Relaxed structures: P-3m1 Ge2As2Te5(0001) on R-3c Al2O3(01-12)

5 cells of Ge2As2Te5(0001) on 3 of Al2O3(01-12), with [1-100] along [20-2-1]; the film is strained by +4.0% and −4.3% in the plane and +0.7% along its normal. The learned potential PET-MAD placed the film on the substrate, for up to three pairs of terminations. DFT then relaxed up to 6 Å on each side of the interface, with the rest of the substrate held and the rest of the film rigid, and the same atoms of each slab alone.

The interface (60 Al, 20 As, 20 Ge, 90 O and 50 Te atoms), relaxed in r2SCAN+rVV10:
240
Lattice="4.7491 5.1145 0 -9.4981 5.1145 0 0 0 64" pbc="T T F"
O -1.608 1.017 7.242
O -5.515 3.575 7.244
O -0.766 3.575 7.244
O -6.357 6.132 7.242
O -1.608 6.132 7.242
O -5.515 8.689 7.244
Al -0.135 0.123 7.651
Al -2.239 2.68 7.651
Al -4.884 5.237 7.651
Al -0.135 5.237 7.651
Al -6.988 7.795 7.651
Al -2.239 7.795 7.651
O 0.93 1.597 8.157
O -3.304 4.154 8.157
O 1.445 4.154 8.157
O -3.819 6.712 8.157
O 0.93 6.712 8.157
O -3.304 9.268 8.157
Al -4.731 3.032 8.933
Al 0.019 3.032 8.933
Al -7.141 5.589 8.932
Al -2.392 5.589 8.932
Al 2.357 5.589 8.932
Al -4.731 8.146 8.933
O -1.639 2.291 9.382
O -5.484 4.849 9.382
O -0.735 4.849 9.382
O 4.014 4.849 9.382
O -6.388 7.406 9.382
O -1.639 7.406 9.382
O -4.013 3.118 10.659
O 0.736 3.118 10.659
O -7.86 5.676 10.658
O -3.111 5.676 10.658
O 1.638 5.676 10.658
O -4.013 8.232 10.659
Al -2.373 2.348 11.044
Al -4.75 4.905 11.045
Al -0.001 4.905 11.045
Al -7.122 7.462 11.044
Al -2.373 7.463 11.044
Al -4.75 10.02 11.045
O -0.92 1.233 11.752
O -6.203 3.791 11.752
O -1.454 3.791 11.752
O 3.295 3.791 11.752
O -5.669 6.348 11.752
O -0.92 6.348 11.752
Al -4.749 2.676 12.46
Al 0 2.676 12.46
Al -7.124 5.233 12.46
Al -2.375 5.233 12.46
Al 2.375 5.233 12.46
Al -4.749 7.79 12.46
O -3.102 1.909 12.815
O 1.647 1.909 12.815
O -4.022 4.466 12.815
O 0.727 4.466 12.815
O -3.102 7.023 12.815
O -4.022 9.58 12.815
O -0.727 2.763 14.161
O -6.396 5.32 14.161
O -1.647 5.32 14.161
O 3.102 5.32 14.161
O -5.476 7.878 14.161
O -0.727 7.878 14.161
Al -2.374 1.996 14.516
Al -4.749 4.553 14.516
Al 0 4.553 14.516
Al -7.124 7.11 14.516
Al -2.374 7.11 14.516
Al -4.749 9.668 14.516
O -3.295 3.438 15.224
O 1.454 3.438 15.224
O -8.578 5.995 15.224
O -3.829 5.995 15.224
O 0.92 5.995 15.224
O -3.295 8.553 15.224
Al 0 2.323 15.932
Al -7.124 4.881 15.932
Al -2.374 4.881 15.932
Al 2.374 4.881 15.932
Al -4.749 7.438 15.932
Al 0 7.438 15.932
O -1.647 1.556 16.287
O -5.476 4.113 16.287
O -0.727 4.113 16.287
O -6.396 6.671 16.287
O -1.647 6.671 16.287
O -5.476 9.228 16.287
O -4.022 2.411 17.632
O 0.727 2.411 17.632
O -7.851 4.968 17.632
O -3.102 4.968 17.632
O 1.647 4.968 17.632
O -4.022 7.525 17.632
Al -2.375 1.643 17.988
Al -4.749 4.201 17.988
Al 0 4.201 17.988
Al -7.124 6.758 17.988
Al -2.374 6.758 17.988
Al -4.749 9.315 17.988
O -0.919 0.529 18.681
O -1.454 3.085 18.685
O -5.671 5.641 18.685
O -0.92 5.642 18.683
O -6.203 8.199 18.68
O -1.454 8.2 18.684
Al 0.001 1.969 19.396
Al -7.12 4.527 19.4
Al -2.375 4.526 19.395
Al 2.374 4.525 19.388
Al -4.75 7.083 19.391
Al 0.001 7.084 19.392
O -4.017 3.76 19.783
O 0.735 3.756 19.785
O -7.859 6.313 19.79
O -3.108 6.317 19.782
O 1.644 6.318 19.78
O -4.013 8.874 19.784
O 3.116 4.584 21.047
O -0.724 2.028 21.072
O -6.4 4.585 21.081
O -1.649 4.583 21.066
O -5.488 7.136 21.054
O -0.726 7.14 21.059
Al -2.385 1.295 21.494
Al -4.74 3.839 21.503
Al -0.001 3.838 21.502
Al -7.141 6.389 21.512
Al -2.377 6.4 21.497
Al -4.721 8.973 21.5
O 0.926 5.273 22.25
O -3.299 2.722 22.271
O 1.446 2.721 22.285
O -8.561 5.288 22.296
O -3.82 5.283 22.26
O -3.302 7.837 22.264
Al -0.123 1.649 22.832
Al -2.266 4.211 22.82
Al 2.494 4.198 22.759
Al -0.111 6.749 22.799
Al -4.858 6.761 22.759
Al -6.999 4.194 22.85
O -5.492 3.308 23.19
O -0.772 3.325 23.206
O -6.333 5.875 23.218
O -1.615 5.886 23.189
O 3.121 5.864 23.175
O -5.508 8.438 23.172
Te -0.397 1.335 25.937
Te -3.311 4.357 25.895
Te 0.539 5.461 25.9
Te -2.446 8.592 25.889
Te -6.226 7.434 25.974
As -1.013 3.564 27.349
As -7.725 5.606 27.423
As -3.88 6.573 27.432
As -0.016 7.544 27.489
As 2.788 4.412 27.592
Te -2.633 1.965 29.299
Te -1.688 6.031 29.33
Te 1.139 2.963 29.358
Te -5.471 4.996 29.372
Te -4.543 9.062 29.378
Ge -0.347 0.969 31.069
Ge -3.197 4.038 31.069
Ge 0.602 5.061 31.069
Ge -6.046 7.106 31.069
Ge -2.247 8.129 31.069
Te -1.039 3.579 32.844
Te 2.761 4.602 32.844
Te -7.687 5.625 32.844
Te -3.888 6.648 32.844
Te -0.089 7.671 32.844
Ge -2.566 1.648 34.648
Ge 1.234 2.671 34.648
Ge -5.415 4.717 34.648
Ge -1.616 5.74 34.648
Ge -4.465 8.809 34.648
Te -0.383 1.117 36.344
Te -3.232 4.186 36.344
Te 0.567 5.208 36.344
Te -6.082 7.254 36.344
Te -2.282 8.277 36.344
As -0.94 3.231 38.257
As 2.859 4.254 38.257
As -7.589 5.277 38.257
As -3.789 6.3 38.257
As 0.01 7.323 38.257
Te -2.566 1.723 39.803
Te 1.233 2.746 39.803
Te -5.416 4.792 39.803
Te -1.616 5.815 39.803
Te -4.466 8.883 39.803
Te -0.418 1.208 42.941
Te -3.268 4.277 42.941
Te 0.532 5.3 42.941
Te -6.117 7.345 42.941
Te -2.318 8.368 42.941
As -1.006 3.394 44.485
As 2.794 4.417 44.485
As -7.654 5.44 44.485
As -3.855 6.463 44.485
As -0.056 7.486 44.485
Te -2.615 1.863 46.357
Te 1.184 2.886 46.357
Te -5.465 4.931 46.357
Te -1.666 5.954 46.357
Te -4.515 9.023 46.357
Ge -0.347 0.969 48.066
Ge -3.197 4.038 48.066
Ge 0.602 5.061 48.066
Ge -6.046 7.106 48.066
Ge -2.247 8.129 48.066
Te -1.039 3.579 49.842
Te 2.761 4.602 49.842
Te -7.687 5.625 49.842
Te -3.888 6.648 49.842
Te -0.089 7.671 49.842
Ge -2.566 1.648 51.646
Ge 1.234 2.671 51.646
Ge -5.415 4.717 51.646
Ge -1.616 5.74 51.646
Ge -4.465 8.809 51.646
Te -0.362 1.048 53.332
Te -3.212 4.117 53.332
Te 0.588 5.139 53.332
Te -6.061 7.185 53.332
Te -2.262 8.208 53.332
As -0.893 3.072 55.242
As 2.906 4.095 55.242
As -7.542 5.118 55.242
As -3.743 6.141 55.242
As 0.057 7.164 55.242
Te -2.532 1.583 56.824
Te 1.267 2.606 56.824
Te -5.382 4.652 56.824
Te -1.582 5.675 56.824
Te -4.432 8.743 56.824

The strained slab of P-3m1 Ge2As2Te5(0001) alone (20 As, 20 Ge and 50 Te atoms), relaxed in r2SCAN+rVV10:
90
Lattice="4.7491 5.1145 0 -9.4981 5.1145 0 0 0 44.8" pbc="T T F"
Te -0.437 1.397 6.955
Te -3.287 4.466 6.954
Te 0.513 5.489 6.955
Te -6.136 7.535 6.955
Te -2.337 8.558 6.954
As -1.005 3.536 8.484
As 2.795 4.558 8.485
As -7.652 5.581 8.484
As -3.853 6.604 8.484
As -0.054 7.627 8.485
Te -2.621 1.979 10.365
Te 1.178 3.002 10.365
Te -5.47 5.048 10.365
Te -1.671 6.071 10.365
Te -4.52 9.139 10.365
Ge -0.327 1.014 12.082
Ge -3.177 4.083 12.082
Ge 0.623 5.106 12.082
Ge -6.026 7.152 12.082
Ge -2.227 8.175 12.082
Te -4.817 2.602 13.858
Te -1.018 3.625 13.858
Te 2.781 4.647 13.858
Te -7.667 5.67 13.858
Te -3.868 6.693 13.858
Ge -2.545 1.694 15.661
Ge 1.254 2.717 15.661
Ge -5.395 4.762 15.661
Ge -1.595 5.785 15.661
Ge -4.445 8.854 15.661
Te -0.362 1.162 17.358
Te -3.212 4.231 17.358
Te 0.588 5.254 17.358
Te -6.061 7.3 17.358
Te -2.262 8.322 17.358
As -0.92 3.277 19.27
As 2.88 4.3 19.27
As -7.568 5.323 19.27
As -3.769 6.346 19.27
As 0.03 7.368 19.27
Te -2.546 1.768 20.817
Te 1.253 2.791 20.817
Te -5.395 4.837 20.817
Te -1.596 5.86 20.817
Te -4.445 8.929 20.817
Te -0.398 1.254 23.954
Te -3.247 4.322 23.954
Te 0.552 5.345 23.954
Te -6.097 7.391 23.954
Te -2.298 8.414 23.954
As -0.985 3.439 25.498
As 2.814 4.462 25.498
As -7.634 5.485 25.498
As -3.835 6.508 25.498
As -0.035 7.531 25.498
Te -2.595 1.908 27.371
Te 1.204 2.931 27.371
Te -5.444 4.977 27.371
Te -1.645 6 27.371
Te -4.495 9.068 27.371
Ge -0.327 1.014 29.08
Ge -3.177 4.083 29.08
Ge 0.623 5.106 29.08
Ge -6.026 7.152 29.08
Ge -2.227 8.175 29.08
Te -4.817 2.602 30.855
Te -1.018 3.625 30.855
Te 2.781 4.647 30.855
Te -7.667 5.67 30.855
Te -3.868 6.693 30.855
Ge -2.545 1.694 32.659
Ge 1.254 2.717 32.659
Ge -5.395 4.762 32.659
Ge -1.595 5.785 32.659
Ge -4.445 8.854 32.659
Te -0.342 1.093 34.345
Te -3.191 4.162 34.345
Te 0.608 5.185 34.345
Te -6.041 7.231 34.345
Te -2.241 8.254 34.345
As -0.873 3.118 36.255
As 2.927 4.141 36.255
As -7.521 5.163 36.255
As -3.722 6.186 36.255
As 0.077 7.209 36.255
Te -2.512 1.629 37.837
Te 1.287 2.651 37.837
Te -5.361 4.697 37.837
Te -1.562 5.72 37.837
Te -4.412 8.789 37.837
